Relaxed structures: CaAg4P2

In CaAg4P2, every Ag atom was replaced by Li, Cu or Au. Each began in the structure of CaAg4P2, and the atoms and the lattice relaxed within its symmetry.

CaLi4P2 (Cmmm), relaxed in PBEsol (VASP) (doubtful: two programs disagree under PBEsol):
{"group": "Cmmm", "cell": {"a": 4.02, "b": 15.133, "c": 4.027}, "sites": [["Ca", "2a", 0, 0, 0], ["Li", "4i", 0, 0.3325, 0], ["Li", "4j", 0, 0.1696, 0.5], ["P", "4j", 0, 0.4243, 0.5]]}

CaCu4P2 (Cmmm), relaxed in PBEsol (VASP):
{"group": "Cmmm", "cell": {"a": 3.855, "b": 13.184, "c": 3.858}, "sites": [["Ca", "2a", 0, 0, 0], ["Cu", "4i", 0, 0.3143, 0], ["Cu", "4j", 0, 0.1851, 0.5], ["P", "4j", 0, 0.4109, 0.5]]}

CaAu4P2 (Cmmm), relaxed in PBEsol (VASP):
{"group": "Cmmm", "cell": {"a": 4.251, "b": 13.858, "c": 4.245}, "sites": [["Au", "4i", 0, 0.3235, 0], ["Au", "4j", 0, 0.1723, 0.5], ["Ca", "2a", 0, 0, 0], ["P", "4j", 0, 0.42, 0.5]]}
